Relaxed surfaces of MgGeBr2I2 (R-3m)

Miller indices refer to the conventional cell with roughly a = 4.0 Å, c = 38.8 Å. A slab's termination, or an adsorbate's site, needn't be the most stable one. Unless it was free, the lattice is the bulk crystal's, which may come from another functional.

A (0001) slab (2 Br, 1 Ge, 2 I and 1 Mg atoms), relaxed in r2SCAN+rVV10 with the first 2 atoms held:
6
Lattice="4.0424 0 0 -2.0212 3.5008 0 0 0 24.0288" pbc="T T F"
I 0 2.334 10.515
Br 0 0 13.742
I 0 0 7.103
Mg 2.021 1.167 8.809
Ge 0 2.334 15.335
Br 2.021 1.167 16.924

A (0 1 -1 11) slab (20 Br, 10 Ge, 20 I and 10 Mg atoms), relaxed in r2SCAN+rVV10:
60
Lattice="8.0848 0 0 2.0212 18.2232 0 0 0 26.7446" pbc="T T F"
Br 8.049 11.122 7.33
Ge 8.11 13.654 7.28
Br 4.051 10.766 7.678
I 4.044 1.561 7.863
I 8.084 1.551 7.878
I 8.093 5.497 8.04
I 4.052 5.519 8.097
Mg 2.031 3.632 8.414
Mg 6.067 3.632 8.424
Br 1.963 13.899 8.908
Br 6.278 14.031 8.872
Ge 2.229 11.258 9.433
Ge 6.009 11.17 9.493
Br 6.219 8.545 9.989
Br 2.015 8.373 10.225
I 4.046 17.19 10.451
I 8.093 17.21 10.459
Mg 4.039 1.007 10.771
Mg 8.089 1.01 10.779
I 2.017 3.065 11.177
I 6.053 3.055 11.191
Br 4.035 11.766 11.275
Br 8.04 11.499 11.573
Ge 8.09 8.933 11.942
Ge 3.907 8.699 12.174
Br 4.032 6.16 12.573
Br 7.99 5.985 12.795
I 2.013 14.683 13.058
I 6.069 14.685 13.061
Mg 4.042 16.712 13.367
Mg 8.085 16.725 13.377
I 4.037 0.529 13.683
I 8.093 0.532 13.687
Br 2.116 9.229 13.95
Br 6.074 9.055 14.171
Ge 6.199 6.515 14.57
Ge 2.016 6.282 14.802
Br 2.066 3.716 15.172
Br 6.071 3.449 15.469
I 8.089 12.15 15.568
I 4.053 12.159 15.554
Mg 2.017 14.204 15.966
Mg 6.067 14.208 15.973
I 4.034 16.228 16.285
I 8.081 16.247 16.294
Br 8.091 6.841 16.519
Br 3.887 6.67 16.755
Ge 4.097 4.044 17.252
Ge 7.877 3.956 17.311
Br 8.143 1.315 17.836
Br 3.828 1.183 17.872
Mg 4.039 11.582 18.32
Mg 8.075 11.582 18.331
I 6.054 9.695 18.647
I 2.013 9.717 18.705
I 2.022 13.664 18.867
I 6.062 13.654 18.881
Br 6.055 4.448 19.066
Br 2.057 4.093 19.414
Ge 1.996 1.56 19.464

A (01-15) slab (20 Br, 10 Ge, 20 I and 10 Mg atoms), relaxed in r2SCAN+rVV10:
60
Lattice="8.0848 0 0 2.0212 14.1901 0 0 0 30.2759" pbc="T T F"
Ge 6.08 3.482 7.218
I 6.066 11.652 7.612
I 2.016 11.762 7.813
Br 5.932 1.137 8.174
Br 4.201 4.431 8.461
Br 2.079 0.972 8.623
Br 7.96 4.286 8.75
Mg 4.048 10.064 8.687
Mg 8.082 10.066 8.703
I 2.029 7.94 8.888
I 6.081 7.938 8.912
Ge 3.958 1.961 10.124
Ge 8.259 2.003 10.135
I 4.062 10.497 11.471
I 8.087 10.493 11.497
Br 6.233 13.902 11.495
Br 1.937 3.083 11.689
Mg 2.03 8.433 11.816
Mg 6.066 8.432 11.828
Br 2.045 13.772 11.877
Br 6.126 2.953 12.088
I 4.048 6.421 12.225
I 8.082 6.437 12.243
Ge 6.102 0.702 13.278
Ge 1.906 0.536 13.631
I 2.022 9.008 14.704
I 6.052 9.003 14.733
Br 4.027 12.469 14.898
Br 8.178 1.62 15.076
Mg 4.042 6.993 15.138
Mg 8.085 6.993 15.138
Br 7.991 12.365 15.2
Br 4.058 1.516 15.378
I 2.033 4.983 15.543
I 6.063 4.977 15.572
Ge 6.179 13.45 16.645
Ge 1.983 13.283 16.997
I 8.088 7.549 18.033
I 4.037 7.564 18.05
Br 1.959 11.033 18.187
Br 6.04 0.214 18.399
Mg 2.019 5.553 18.448
Mg 6.055 5.552 18.46
Br 6.148 10.903 18.587
Br 1.852 0.084 18.781
I 4.022 3.488 18.805
I 8.083 3.493 18.779
Ge 7.911 11.983 20.141
Ge 4.126 12.024 20.152
I 2.004 6.047 21.364
I 6.056 6.046 21.388
Br 8.21 9.699 21.526
Mg 4.036 3.921 21.589
Mg 8.088 3.919 21.573
Br 6.005 13.013 21.653
Br 3.884 9.554 21.815
Br 2.152 12.849 22.102
I 6.069 2.223 22.463
I 2.019 2.334 22.664
Ge 2.004 10.504 23.058

A (1 0 -1 10) slab (10 Br, 5 Ge, 10 I and 5 Mg atoms), relaxed in r2SCAN+rVV10:
30
Lattice="4.0424 0 0 0 17.4209 0 0 0 28.6979" pbc="T T F"
I 0 10.167 7.007
Mg 2.021 10.478 8.886
Br 2.021 3.945 9.029
Ge 0 1.684 9.143
Br 2.021 17.366 9.291
I 2.021 13.227 9.587
I 0 9.856 10.935
Br 0 5.999 11.5
Ge 2.021 4.132 11.592
Mg 0 12.686 11.629
Br 0 1.989 11.659
I 0 15.525 12.331
I 2.021 12.227 13.658
Br 2.021 8.279 14.095
Ge 0 6.365 14.349
Mg 2.021 15.076 14.349
Br 2.021 4.452 14.603
I 2.021 0.503 15.04
I 0 14.627 16.367
Br 0 10.742 17.039
Mg 0 0.045 17.069
Ge 2.021 8.599 17.106
Br 0 6.732 17.198
I 0 2.875 17.763
I 2.021 16.925 19.111
Br 2.021 12.786 19.407
Ge 0 11.047 19.555
Br 2.021 8.786 19.669
Mg 2.021 2.253 19.812
I 0 2.564 21.691

A (0001) slab (4 Br, 2 Ge, 4 I and 2 Mg atoms), relaxed in r2SCAN+rVV10 with the first 6 atoms held:
12
Lattice="4.0424 0 0 -2.0212 3.5008 0 0 0 36.9638" pbc="T T F"
Br 0 0 13.742
Ge 0 2.334 15.305
Br 2.021 1.167 16.869
I 0 2.334 20.095
Mg 0 0 21.773
I 2.021 1.167 23.45
I 0 0 6.991
Mg 2.021 1.167 8.697
I 0 2.334 10.405
Br 0 2.334 26.789
Ge 2.021 1.167 28.38
Br 0 0 29.97
